Relaxed structures from a DFT study of (CH3)3CNH2 adsorbed on N/Ti-terminated TiN(100)

They can include metastable forms and reference structures, such as a clean host or a free molecule. Learned potentials proposed many of the starting structures, and made any amorphous part.

A slab (C4H11N49Ti48), relaxed in rev-vdW-DF2 with the first 48 atoms held:
112
Lattice="10.7848 0 0 -4.148 9.9552 0 0 0 25" pbc="T T F"
N 0.01 0 6
Ti 2.084 0.415 6
N 4.158 0.83 6
Ti 6.232 1.244 6
N 8.306 1.659 6
Ti -0.405 2.074 6
N 1.669 2.489 6
Ti 3.743 2.904 6
N 5.817 3.318 6
Ti 7.891 3.733 6
N -0.82 4.148 6
Ti 1.254 4.563 6
N 3.328 4.978 6
Ti 5.402 5.392 6
N 7.476 5.807 6
Ti -1.234 6.222 6
N 0.84 6.637 6
Ti 2.914 7.052 6
N 4.988 7.466 6
Ti 7.062 7.881 6
N -1.649 8.296 6
Ti 0.425 8.711 6
N 2.499 9.126 6
Ti 4.573 9.54 6
Ti 0.01 0 8.115
N 2.084 0.415 8.115
Ti 4.158 0.83 8.115
N 6.232 1.244 8.115
Ti 8.306 1.659 8.115
N -0.405 2.074 8.115
Ti 1.669 2.489 8.115
N 3.743 2.904 8.115
Ti 5.817 3.318 8.115
N 7.891 3.733 8.115
Ti -0.82 4.148 8.115
N 1.254 4.563 8.115
Ti 3.328 4.978 8.115
N 5.402 5.392 8.115
Ti 7.476 5.807 8.115
N -1.234 6.222 8.115
Ti 0.84 6.637 8.115
N 2.914 7.052 8.115
Ti 4.988 7.466 8.115
N 7.062 7.881 8.115
Ti -1.649 8.296 8.115
N 0.425 8.711 8.115
Ti 2.499 9.126 8.115
N 4.573 9.54 8.115
N 0.01 -0.001 10.242
Ti 2.09 0.418 10.22
N 4.159 0.83 10.241
Ti 6.23 1.238 10.22
N 8.306 1.656 10.244
Ti -0.403 2.079 10.22
N 1.67 2.489 10.241
Ti 3.743 2.899 10.221
N 5.818 3.322 10.244
Ti 7.893 3.739 10.219
N -0.819 4.149 10.24
Ti 1.253 4.559 10.222
N 3.329 4.977 10.24
Ti 5.401 5.415 10.233
N 7.474 5.808 10.242
Ti -1.239 6.218 10.218
N 0.842 6.638 10.24
Ti 2.935 7.06 10.232
N 4.987 7.466 10.244
Ti 7.039 7.872 10.234
N -1.653 8.295 10.246
Ti 0.431 8.716 10.22
N 2.5 9.125 10.239
Ti 4.572 9.517 10.233
Ti 0.016 0.007 12.229
Ti 4.158 0.83 12.237
Ti 8.308 1.663 12.233
Ti 1.67 2.49 12.235
Ti 5.819 3.315 12.234
Ti -0.818 4.147 12.235
Ti 3.329 4.97 12.233
Ti 7.485 5.802 12.232
Ti 0.834 6.635 12.226
Ti -1.646 8.297 12.236
Ti 2.494 9.133 12.234
Ti 4.967 7.462 12.332
N 2.084 0.415 12.389
N 6.233 1.247 12.391
N -0.403 2.074 12.389
N 3.744 2.903 12.391
N 7.893 3.732 12.389
N 1.254 4.563 12.391
N 5.405 5.38 12.389
N -1.233 6.222 12.388
N 2.899 7.048 12.373
N 7.072 7.885 12.392
N 0.423 8.71 12.391
N 4.573 9.553 12.389
H 2.991 5.788 14.682
N 5.157 7.509 14.656
H 2.491 8.168 14.715
H 5.949 6.864 14.777
H 5.553 8.45 14.78
H 4.408 5.101 15.541
C 3.605 5.852 15.595
C 3.06 8.309 15.648
H 3.468 9.332 15.666
C 4.173 7.264 15.754
H 2.956 5.602 16.448
H 2.356 8.205 16.487
C 4.884 7.392 17.11
H 5.697 6.654 17.195
H 5.317 8.397 17.23
H 4.182 7.221 17.939

A slab (C4H11N49Ti48), relaxed in rev-vdW-DF2 with the first 48 atoms held:
112
Lattice="10.7848 0 0 -4.148 9.9552 0 0 0 25" pbc="T T F"
N 0.01 0 6
Ti 2.084 0.415 6
N 4.158 0.83 6
Ti 6.232 1.244 6
N 8.306 1.659 6
Ti -0.405 2.074 6
N 1.669 2.489 6
Ti 3.743 2.904 6
N 5.817 3.318 6
Ti 7.891 3.733 6
N -0.82 4.148 6
Ti 1.254 4.563 6
N 3.328 4.978 6
Ti 5.402 5.392 6
N 7.476 5.807 6
Ti -1.234 6.222 6
N 0.84 6.637 6
Ti 2.914 7.052 6
N 4.988 7.466 6
Ti 7.062 7.881 6
N -1.649 8.296 6
Ti 0.425 8.711 6
N 2.499 9.126 6
Ti 4.573 9.54 6
Ti 0.01 0 8.115
N 2.084 0.415 8.115
Ti 4.158 0.83 8.115
N 6.232 1.244 8.115
Ti 8.306 1.659 8.115
N -0.405 2.074 8.115
Ti 1.669 2.489 8.115
N 3.743 2.904 8.115
Ti 5.817 3.318 8.115
N 7.891 3.733 8.115
Ti -0.82 4.148 8.115
N 1.254 4.563 8.115
Ti 3.328 4.978 8.115
N 5.402 5.392 8.115
Ti 7.476 5.807 8.115
N -1.234 6.222 8.115
Ti 0.84 6.637 8.115
N 2.914 7.052 8.115
Ti 4.988 7.466 8.115
N 7.062 7.881 8.115
Ti -1.649 8.296 8.115
N 0.425 8.711 8.115
Ti 2.499 9.126 8.115
N 4.573 9.54 8.115
N 0.01 -0.001 10.242
Ti 2.09 0.418 10.22
N 4.159 0.83 10.241
Ti 6.23 1.238 10.22
N 8.307 1.656 10.244
Ti -0.403 2.079 10.22
N 1.67 2.489 10.241
Ti 3.743 2.899 10.221
N 5.818 3.322 10.244
Ti 7.893 3.739 10.219
N -0.819 4.149 10.24
Ti 1.253 4.56 10.222
N 3.329 4.977 10.24
Ti 5.401 5.415 10.232
N 7.474 5.808 10.242
Ti -1.239 6.218 10.218
N 0.843 6.638 10.24
Ti 2.935 7.059 10.232
N 4.987 7.466 10.244
Ti 7.039 7.872 10.234
N -1.653 8.295 10.246
Ti 0.431 8.716 10.22
N 2.5 9.125 10.239
Ti 4.572 9.517 10.232
Ti 0.017 0.007 12.229
Ti 4.158 0.83 12.237
Ti 8.308 1.664 12.233
Ti 1.67 2.49 12.235
Ti 5.819 3.315 12.234
Ti -0.818 4.147 12.235
Ti 3.329 4.97 12.233
Ti 7.485 5.802 12.232
Ti 0.835 6.635 12.226
Ti -1.645 8.297 12.236
Ti 2.494 9.133 12.234
Ti 4.967 7.461 12.332
N 2.084 0.415 12.389
N 6.233 1.247 12.39
N -0.403 2.074 12.389
N 3.744 2.903 12.391
N 7.894 3.732 12.389
N 1.255 4.563 12.391
N 5.405 5.38 12.389
N -1.233 6.222 12.388
N 2.899 7.048 12.373
N 7.072 7.885 12.392
N 0.423 8.71 12.391
N 4.573 9.554 12.389
H 3.011 5.776 14.687
N 5.158 7.522 14.655
H 2.486 8.151 14.716
H 5.962 6.893 14.78
H 5.536 8.471 14.773
H 4.438 5.105 15.54
C 3.626 5.847 15.598
C 3.053 8.297 15.649
H 3.449 9.325 15.669
C 4.178 7.266 15.755
H 2.984 5.589 16.453
H 2.35 8.184 16.488
C 4.889 7.403 17.109
H 5.711 6.675 17.195
H 5.312 8.414 17.227
H 4.19 7.227 17.941
